Relaxed crystal structures

Y2AuZn (P4/mmm), no spin, relaxed in r2SCAN:
{"group": "P4/mmm", "cell": {"a": 3.594, "c": 7.053}, "sites": [["Au", "1a", 0, 0, 0], ["Zn", "1b", 0, 0, 0.5], ["Y", "2h", 0.5, 0.5, 0.2508]]}

Y2AuZn2Sn (P3m1), relaxed in r2SCAN:
{"group": "P3m1", "cell": {"a": 4.473, "c": 7.633}, "sites": [["Y", "1a", 0, 0, 0], ["Y", "1a", 0, 0, 0.4615], ["Zn", "1b", "1/3", "2/3", 0.2459], ["Au", "1c", "2/3", "1/3", 0.2118], ["Sn", "1b", "1/3", "2/3", 0.7054], ["Zn", "1c", "2/3", "1/3", 0.807]]}

La2AuZn2Si (P-6m2), relaxed in r2SCAN:
{"group": "P-6m2", "cell": {"a": 4.356, "c": 8.568}, "sites": [["La", "2g", 0, 0, 0.2463], ["Au", "1c", "1/3", "2/3", 0], ["Zn", "1d", "1/3", "2/3", 0.5], ["Zn", "1e", "2/3", "1/3", 0], ["Si", "1f", "2/3", "1/3", 0.5]]}

LaAuZnGe (Cmcm), relaxed in r2SCAN:
{"group": "Cmcm", "cell": {"a": 4.338, "b": 18.423, "c": 4.377}, "sites": [["La", "4c", 0, 0.1015, 0.25], ["Au", "4c", 0, 0.3282, 0.25], ["Ge", "4c", 0, 0.4661, 0.25], ["Zn", "4c", 0, 0.7485, 0.25]]}

LaAuZnGe (Amm2), relaxed in r2SCAN:
{"group": "Amm2", "cell": {"a": 4.357, "b": 4.261, "c": 18.675}, "sites": [["La", "2a", 0, 0, 0.106], ["Au", "2a", 0, 0, 0.3272], ["Ge", "2a", 0, 0, 0.4651], ["Zn", "2a", 0, 0, 0.7478], ["La", "2b", 0.5, 0, 0.8976], ["Ge", "2b", 0.5, 0, 0.6697], ["Au", "2b", 0.5, 0, 0.5329], ["Zn", "2b", 0.5, 0, 0.2495]]}

LaAuZnGe (Cmcm), no spin, relaxed in r2SCAN:
{"group": "Cmcm", "cell": {"a": 4.121, "b": 19.282, "c": 4.371}, "sites": [["La", "4c", 0, 0.1082, 0.25], ["Ge", "4c", 0, 0.3256, 0.25], ["Au", "4c", 0, 0.4591, 0.25], ["Zn", "4c", 0, 0.7483, 0.25]]}

La2Au3Zn3Sb2 (P-4m2), relaxed in r2SCAN:
{"group": "P-4m2", "cell": {"a": 4.456, "c": 11.352}, "sites": [["Zn", "1a", 0, 0, 0], ["Zn", "1b", 0.5, 0.5, 0], ["Au", "1c", 0.5, 0.5, 0.5], ["Zn", "1d", 0, 0, 0.5], ["Au", "2g", 0, 0.5, 0.1157], ["Sb", "2g", 0, 0.5, 0.3528], ["La", "2g", 0, 0.5, 0.7727]]}

La4Au3Zn4Si3 (Amm2), relaxed in r2SCAN:
{"group": "Amm2", "cell": {"a": 4.27, "b": 4.371, "c": 33.195}, "sites": [["Zn", "2b", 0.5, 0, 0.2486], ["Zn", "2a", 0, 0, 0.75], ["Au", "2a", 0, 0, 0.2943], ["Si", "2a", 0, 0, 0.3691], ["Zn", "2b", 0.5, 0, 0.405], ["Si", "2b", 0.5, 0, 0.4781], ["Au", "2a", 0, 0, 0.5167], ["Si", "2a", 0, 0, 0.592], ["Zn", "2b", 0.5, 0, 0.6271], ["Au", "2b", 0.5, 0, 0.7041], ["La", "2b", 0.5, 0, 0.8302], ["La", "2a", 0, 0, 0.9423], ["La", "2b", 0.5, 0, 0.0536], ["La", "2a", 0, 0, 0.1687]]}

La4Au3Zn4Si3 (Amm2), relaxed in r2SCAN:
{"group": "Amm2", "cell": {"a": 4.29, "b": 4.243, "c": 33.939}, "sites": [["Zn", "2b", 0.5, 0, 0.25], ["Zn", "2a", 0, 0, 0.7497], ["Au", "2a", 0, 0, 0.2955], ["Si", "2a", 0, 0, 0.3695], ["Zn", "2a", 0, 0, 0.9051], ["Au", "2a", 0, 0, 0.9819], ["Zn", "2b", 0.5, 0, 0.0246], ["Si", "2b", 0.5, 0, 0.0978], ["Au", "2b", 0.5, 0, 0.6351], ["Si", "2b", 0.5, 0, 0.7083], ["La", "2b", 0.5, 0, 0.8314], ["La", "2b", 0.5, 0, 0.444], ["La", "2a", 0, 0, 0.5633], ["La", "2a", 0, 0, 0.1749]]}
